Relaxed surfaces of Pd3Ta2Se8 (Pbam)

Miller indices refer to the conventional cell with roughly a = 11.1 Å, b = 15.5 Å, c = 3.6 Å. A slab's termination, or an adsorbate's site, needn't be the most stable one. Unless it was free, the lattice is the bulk crystal's, which may come from another functional.

A (110) slab (12 Pd, 32 Se and 8 Ta atoms), relaxed in r2SCAN+rVV10:
52
Lattice="3.5594 0 0 0 18.6519 0 0 0 34.0942" pbc="T T F"
Pd 0 15.771 7.502
Se 1.78 14.086 7.713
Se 1.78 17.432 7.878
Se 1.78 1.967 9.746
Ta 1.78 15.661 9.754
Se 0 4.865 10.624
Se 0 14.019 10.716
Se 0 17.224 10.872
Pd 0 1.168 11.264
Se 0 8.335 11.586
Ta 1.78 3.408 11.861
Se 1.78 11.204 12.233
Pd 0 15.539 12.637
Pd 0 6.18 12.703
Se 1.78 1.11 12.98
Ta 1.78 8.935 13.416
Se 0 3.958 13.703
Pd 0 11.207 13.951
Se 0 13.824 14.362
Se 0 17.02 14.601
Se 0 7.537 14.739
Se 1.78 10.45 15.493
Ta 1.78 15.344 15.544
Pd 0 3.411 16.261
Se 1.78 1.701 16.461
Se 1.78 5.043 16.812
Se 1.78 13.476 17.282
Se 1.78 16.818 17.634
Pd 0 15.109 17.833
Ta 1.78 3.175 18.55
Se 1.78 8.069 18.601
Se 0 10.982 19.355
Se 0 1.5 19.493
Se 0 4.695 19.732
Pd 0 7.313 20.144
Se 0 14.561 20.391
Ta 1.78 9.585 20.678
Se 1.78 17.409 21.114
Pd 0 12.34 21.391
Pd 0 2.981 21.457
Se 1.78 7.315 21.862
Ta 1.78 15.111 22.233
Se 0 10.184 22.508
Pd 0 17.352 22.83
Se 0 1.296 23.222
Se 0 4.5 23.378
Se 0 13.655 23.471
Ta 1.78 2.858 24.341
Se 1.78 16.552 24.348
Se 1.78 1.087 26.216
Se 1.78 4.434 26.381
Pd 0 2.748 26.592

A (110) slab (18 Pd, 48 Se and 12 Ta atoms), relaxed in r2SCAN+rVV10 with the first 32 atoms held:
78
Lattice="3.5594 0 0 0 18.6519 0 0 0 42.871" pbc="T T F"
Pd 0 3.403 16.227
Se 1.78 1.696 16.44
Se 1.78 5.033 16.772
Se 1.78 13.486 17.322
Se 1.78 16.824 17.654
Pd 0 15.116 17.867
Ta 1.78 3.179 18.526
Se 1.78 8.093 18.5
Se 0 11.017 19.36
Se 0 1.517 19.483
Se 0 4.711 19.687
Pd 0 7.315 20.035
Se 0 14.563 20.436
Ta 1.78 9.554 20.601
Se 1.78 17.415 21.117
Pd 0 3.02 21.436
Pd 0 12.346 21.436
Se 1.78 7.277 21.754
Ta 1.78 15.138 22.27
Se 0 10.13 22.435
Pd 0 17.378 22.836
Se 0 1.33 23.184
Se 0 4.524 23.388
Se 0 13.676 23.511
Ta 1.78 2.862 24.345
Se 1.78 16.6 24.371
Pd 0 9.577 25.004
Se 1.78 7.869 25.217
Se 1.78 11.207 25.549
Se 1.78 1.007 26.099
Se 1.78 4.345 26.431
Pd 0 2.637 26.644
Pd 0 15.756 7.528
Se 1.78 14.07 7.743
Se 1.78 17.418 7.898
Se 1.78 1.96 9.727
Ta 1.78 15.653 9.778
Se 0 4.869 10.599
Se 0 14.015 10.746
Se 0 17.218 10.891
Pd 0 1.167 11.25
Se 0 8.347 11.573
Ta 1.78 3.41 11.836
Se 1.78 11.214 12.236
Pd 0 6.185 12.68
Pd 0 15.538 12.664
Se 1.78 1.115 12.966
Ta 1.78 8.939 13.407
Se 0 3.961 13.675
Pd 0 11.21 13.953
Se 0 13.824 14.391
Se 0 17.021 14.627
Se 0 7.535 14.722
Se 1.78 10.447 15.491
Ta 1.78 15.345 15.571
Ta 1.78 9.347 27.3
Se 1.78 14.245 27.38
Se 0 17.158 28.149
Se 0 7.672 28.244
Se 0 10.869 28.481
Pd 0 13.482 28.918
Se 0 2.08 29.196
Ta 1.78 15.754 29.464
Se 1.78 4.925 29.905
Pd 0 9.155 30.207
Pd 0 18.508 30.191
Se 1.78 13.479 30.635
Ta 1.78 2.631 31.035
Se 0 16.346 31.298
Pd 0 4.874 31.621
Se 0 7.475 31.98
Se 0 10.678 32.125
Se 0 1.172 32.272
Se 1.78 4.081 33.144
Ta 1.78 9.04 33.093
Se 1.78 7.274 34.973
Se 1.78 10.623 35.128
Pd 0 8.937 35.343
